Relaxed point defects in Cd2ZnSe3 (Cc)

Each is one defect in a periodic cell, named by the atoms that it adds and removes. Nearby atoms may have rearranged, and its site needn't be the most stable one. Unless it was free, the lattice is the bulk crystal's, which may come from another functional.

As in place of one Se atom (AsCd16Se23Zn8, charge +1), relaxed in r2SCAN:
48
Lattice="-6.0566 -6.3548 6.8618 -6.0566 6.3548 6.8618 -8.552 -6.3548 -6.9079" pbc="T T T"
Cd -9.833 -7.466 -3.37
Se -11.091 -5.267 -2.657
Se -7.335 -3.238 -2.602
Cd -14.486 -3.213 -0.052
Zn -14.504 -7.366 -0.041
Cd -10.932 -5.274 -0.008
Cd -7.219 -3.374 0.012
Zn -3.563 -1.019 -0.004
Zn -10.757 -1 0.09
Se -12.202 -7.443 0.748
Se -8.398 -1.157 0.692
Se -12.003 -3.004 0.778
Se -4.724 -3.025 0.812
Se -1.252 -1.118 0.864
Se -8.463 -5.452 0.992
As -11.516 0.94 1.355
Cd -8.502 -1.115 3.311
Cd -12.134 -7.425 3.385
Cd -12.144 -3.106 3.405
Zn -12.694 1.007 3.437
Zn -4.836 1.003 3.431
Cd -15.91 -9.399 3.522
Zn -8.503 -5.358 3.454
Zn -15.742 -5.336 3.492
Cd -4.885 -3.052 3.492
Se -10.103 1.043 3.466
Se -13.421 -5.275 4.211
Se -6.156 -5.278 4.216
Se -9.629 -3.318 4.232
Se -6.056 2.984 4.228
Se -16.994 -3.362 4.253
Se -9.659 -7.316 4.393
Se -13.417 -1.013 4.442
Se -6.081 -0.888 4.407
Se -17.021 -7.209 4.46
Cd -13.235 -5.29 6.85
Cd -6.463 -5.225 6.797
Cd -16.903 -3.261 6.909
Cd -9.668 -3.215 6.866
Zn -13.311 -0.967 6.891
Cd -9.569 1.083 7.379
Se -14.347 -3.018 7.588
Se -10.968 -1.053 7.663
Se -10.768 -5.43 7.826
Se -7.17 -2.948 7.76
Se -7.051 0.951 7.898
Cd -14.602 -3.114 10.19
Cd -10.923 -1.136 10.353

As in place of one Se atom (AsCd16Se23Zn8, charge +3), relaxed in r2SCAN:
48
Lattice="-6.0566 -6.3548 6.8618 -6.0566 6.3548 6.8618 -8.552 -6.3548 -6.9079" pbc="T T T"
Cd -9.591 -7.093 -3.547
Cd -9.742 -3.14 -3.249
Se -11.135 -5.221 -2.594
Se -7.244 -3.278 -2.502
Zn -14.545 -7.344 -0.06
Cd -10.991 -5.55 0.019
Zn -3.743 -1.059 0.113
Cd -7.398 -3.171 0.159
Zn -11.086 -1.457 0.355
Se -12.272 -7.729 0.751
Se -1.367 -1.032 0.761
Se -4.869 -3.074 0.887
Se -8.776 -1.037 0.851
Se -8.509 -5.443 0.985
Se -12.207 -3.373 0.967
Se -4.893 0.889 1.007
Zn -15.521 -5.093 3.172
Zn -9.072 -5.399 3.293
Cd -12.097 -7.502 3.378
Cd -4.598 -3.026 3.504
Cd -8.459 -1.094 3.482
Zn -4.888 0.972 3.46
Cd -12.056 -3.148 3.618
Se -16.63 -3.075 3.89
Se -16.825 -6.96 4.183
Se -13.358 -5.344 4.223
Zn -12.061 1.068 4.164
Se -5.946 3.051 4.199
Se -9.715 1.1 4.255
Se -9.517 -3.336 4.385
Se -5.989 -0.993 4.412
Se -13.266 -0.941 4.439
Se -9.676 -7.356 4.476
Se -5.254 -5.319 4.879
As -17.824 -5.792 6.092
Cd -16.825 -3.233 6.481
Cd -6.057 3.224 6.801
Cd -13.398 -5.315 6.851
Cd -6.834 -5.013 6.944
Zn -13.4 -1.054 6.922
Cd -9.625 1.144 6.921
Cd -9.913 -3.208 7.029
Se -11.078 -0.946 7.643
Se -14.504 -3.071 7.665
Se -7.125 0.992 7.696
Se -7.407 -2.743 7.898
Cd -10.801 -1.178 10.203
Cd -14.516 -3.079 10.286

As in place of one Se atom (AsCd16Se23Zn8, charge +2, atomic moments summing to 0.6 μB), relaxed in r2SCAN:
48
Lattice="-6.0566 -6.3548 6.8618 -6.0566 6.3548 6.8618 -8.552 -6.3548 -6.9079" pbc="T T T"
Cd -9.617 -7.418 -3.463
Se -10.848 -5.204 -2.71
Se -7.181 -3.329 -2.647
As -12.456 -7.386 -0.091
Cd -11.008 -5.144 -0.062
Cd -14.565 -11.678 -0.047
Cd -7.346 -3.326 0.027
Cd -14.583 -3.201 -0.038
Zn -10.923 -0.989 -0.035
Zn -3.595 -0.995 0.076
Se -8.585 -1.075 0.71
Se -12.099 -2.958 0.817
Se -4.837 -2.987 0.824
Se -1.289 -1.073 0.825
Se -8.558 -5.468 0.961
Se -12.116 0.902 0.968
Se -4.864 0.874 1.053
Cd -9.013 -1.135 3.251
Cd -15.73 -9.34 3.432
Zn -15.748 -5.401 3.438
Zn -8.441 -5.334 3.409
Cd -4.67 -3.263 3.429
Zn -12.078 1.014 3.434
Cd -12.132 -3.13 3.454
Zn -4.605 1.115 3.497
Cd -12.012 -7.446 3.979
Se -13.42 -5.309 4.202
Se -6.138 -5.272 4.228
Se -16.778 -3.338 4.166
Se -5.933 2.996 4.248
Se -9.623 -3.389 4.315
Se -9.764 1.104 4.272
Se -16.988 -7.261 4.374
Se -13.232 -0.921 4.398
Se -9.496 -7.308 4.452
Se -5.315 -0.972 4.818
Cd -17.109 -3.309 6.79
Cd -13.385 -5.192 6.895
Zn -13.378 -1.008 6.854
Cd -9.799 1.094 6.933
Cd -9.814 -3.274 6.97
Zn -6.523 -1.012 7.017
Se -14.601 -2.983 7.636
Se -7.259 -3.124 7.705
Se -11.066 -1.079 7.676
Se -7.289 1.027 7.877
Cd -14.477 -3.149 10.253
Cd -10.906 -1.087 10.313

As in place of one Se atom (AsCd32Se47Zn16, charge -1), relaxed in r2SCAN:
96
Lattice="-4.809 0 13.7466 14.6086 0 0.0461 7.3043 12.7096 0.0231" pbc="T T T"
Cd 7.328 1.078 0.055
Cd 14.663 1.106 0.088
Cd 3.639 3.124 0.056
Cd 10.986 3.116 0.062
Zn 7.327 5.347 0.068
Zn 14.652 5.337 0.085
Cd 11.003 7.422 0.063
Cd 18.297 7.427 0.08
Cd 7.326 9.485 0.053
Cd 14.635 9.462 0.07
Zn 10.99 11.7 0.065
Zn 18.299 11.708 0.098
Se 9.655 5.28 0.85
Se 6.169 3.327 0.853
Se 13.477 3.336 0.861
Se 16.968 5.305 0.873
Se 9.844 9.671 0.854
Se 17.148 9.685 0.875
Se 13.316 11.625 0.859
Se 20.625 11.654 0.889
Se 2.522 0.91 0.995
Se 9.805 0.934 1.029
Se 6.163 7.297 1.021
Se 13.471 7.282 1.042
Zn 9.784 1.004 3.514
Zn 2.45 1.061 3.498
Cd 6.089 3.243 3.508
Cd 13.543 3.236 3.542
Cd 2.44 5.184 3.518
Cd 9.806 5.271 3.501
Zn 13.452 7.348 3.531
Zn 6.137 7.364 3.506
Cd 9.778 9.588 3.503
Cd 17.086 9.591 3.524
Cd 13.455 11.627 3.512
Cd 6.16 11.669 3.503
Se 4.816 1.047 4.26
Se 12.095 1.087 4.276
As 1.349 3.008 4.253
Se 8.622 3.029 4.283
Se 8.465 7.419 4.279
Se 15.779 7.435 4.286
Se 4.995 9.401 4.271
Se 12.294 9.377 4.294
Se 4.961 5.446 4.455
Se 12.261 5.417 4.47
Se 8.628 11.755 4.47
Se 15.921 11.773 4.495
Cd 1.265 3.108 6.79
Cd 4.925 1.105 6.898
Cd 12.278 1.078 6.91
Cd 8.579 3.115 6.925
Zn 4.929 5.339 6.923
Zn 12.249 5.351 6.935
Cd 8.598 7.426 6.922
Cd 15.883 7.4 6.922
Cd 4.913 9.468 6.912
Cd 12.226 9.478 6.934
Zn 8.577 11.711 6.941
Zn 15.89 11.706 6.969
Se 3.774 3.334 7.727
Se 11.095 3.321 7.725
Se 7.262 5.281 7.717
Se 7.432 9.672 7.717
Se 14.745 9.672 7.734
Se 10.913 11.645 7.722
Se 18.22 11.646 7.746
Se 14.559 5.274 7.751
Se 0.111 0.932 7.898
Se 7.402 0.935 7.9
Se 3.749 7.286 7.889
Se 11.065 7.292 7.909
Cd 0.079 5.278 10.333
Cd 3.742 11.642 10.344
Zn 0.075 1.003 10.355
Zn 7.388 1.008 10.379
Cd 3.718 3.241 10.35
Cd 11.032 3.237 10.365
Cd 7.397 5.273 10.361
Zn 3.73 7.359 10.366
Zn 11.04 7.361 10.385
Cd 7.372 9.589 10.355
Cd 14.679 9.595 10.372
Cd 11.042 11.642 10.365
Se -1.073 3.028 11.15
Se 2.582 9.39 11.15
Se 2.403 1.072 11.152
Se 9.712 1.075 11.173
Se 6.231 3.029 11.162
Se 6.059 7.421 11.158
Se 13.363 7.437 11.176
Se 9.885 9.387 11.168
Se 2.548 5.424 11.335
Se 9.866 5.423 11.345
Se 6.209 11.766 11.337
Se 13.513 11.778 11.361

As in place of one Se atom (AsCd32Se47Zn16, atomic moments summing to 0.6 μB), loosely relaxed in r2SCAN:
96
Lattice="-4.809 0 13.7466 14.6086 0 0.0461 7.3043 12.7096 0.0231" pbc="T T T"
Cd 7.348 1.083 0.022
Cd 3.67 3.123 0.027
Cd 7.329 9.484 0.042
Cd 14.648 1.096 0.07
Cd 10.992 3.108 0.061
Zn 7.344 5.349 0.061
Zn 14.646 5.326 0.11
Cd 11.008 7.421 0.05
Cd 18.295 7.403 0.114
Cd 14.633 9.465 0.07
Zn 18.294 11.707 0.1
Se 6.187 3.328 0.829
Se 9.669 5.275 0.838
Se 9.851 9.678 0.825
Se 13.322 11.637 0.834
Se 2.529 0.902 0.935
Se 13.479 3.317 0.908
Se 17.149 9.675 0.873
Se 20.622 11.648 0.878
Se 9.804 0.934 1.029
Se 16.96 5.253 0.956
Se 6.17 7.293 1.017
Se 13.471 7.28 1.045
Zn 2.48 1.036 3.401
Zn 9.757 0.999 3.512
Cd 6.114 3.22 3.473
Cd 9.809 5.273 3.483
Zn 13.437 7.343 3.525
Zn 6.166 7.383 3.494
Cd 9.795 9.597 3.472
Cd 17.09 9.605 3.514
Cd 6.166 11.645 3.477
Cd 13.453 11.623 3.485
Cd 13.451 3.179 3.593
Cd 2.547 5.262 3.608
Se 4.81 1.053 4.243
As 1.335 2.999 4.19
Se 12.067 1.038 4.297
Se 8.627 3.032 4.286
Se 8.486 7.433 4.276
Se 15.772 7.433 4.301
Se 4.993 9.391 4.273
Se 12.296 9.376 4.3
Se 8.635 11.789 4.439
Se 5.03 5.44 4.479
Se 12.257 5.41 4.488
Se 15.903 11.771 4.503
Cd 4.935 1.073 6.882
Cd 12.237 1.063 6.939
Cd 8.573 3.113 6.927
Cd 1.246 3.251 6.871
Zn 4.947 5.351 6.949
Cd 8.587 7.435 6.923
Cd 15.906 7.464 6.939
Cd 4.918 9.471 6.915
Cd 12.215 9.472 6.943
Zn 8.592 11.723 6.912
Zn 12.212 5.357 6.959
Zn 15.877 11.71 6.982
Se 3.768 3.327 7.683
Se 11.085 3.319 7.741
Se 7.269 5.282 7.739
Se 7.437 9.701 7.704
Se 10.906 11.644 7.727
Se 0.129 0.993 7.809
Se 14.532 5.348 7.77
Se 14.723 9.689 7.767
Se 18.203 11.632 7.765
Se 7.391 0.941 7.908
Se 3.755 7.289 7.896
Se 11.046 7.293 7.933
Zn 0.087 1.026 10.305
Cd 3.721 3.235 10.329
Cd 7.378 9.581 10.344
Zn 7.375 1.008 10.386
Cd 11.02 3.236 10.378
Cd 0.091 5.289 10.37
Cd 7.402 5.272 10.383
Zn 3.732 7.358 10.373
Zn 11.029 7.357 10.408
Cd 14.667 9.585 10.405
Cd 3.733 11.64 10.363
Cd 11.047 11.637 10.371
Se 2.402 1.079 11.12
Se -1.072 3.033 11.128
Se 2.577 9.382 11.149
Se 9.7 1.077 11.171
Se 6.221 3.029 11.164
Se 6.061 7.424 11.151
Se 13.349 7.421 11.215
Se 9.884 9.387 11.174
Se 2.563 5.415 11.325
Se 6.224 11.784 11.28
Se 9.867 5.413 11.381
Se 13.508 11.778 11.369
Zn 6.201 11.689 13.755
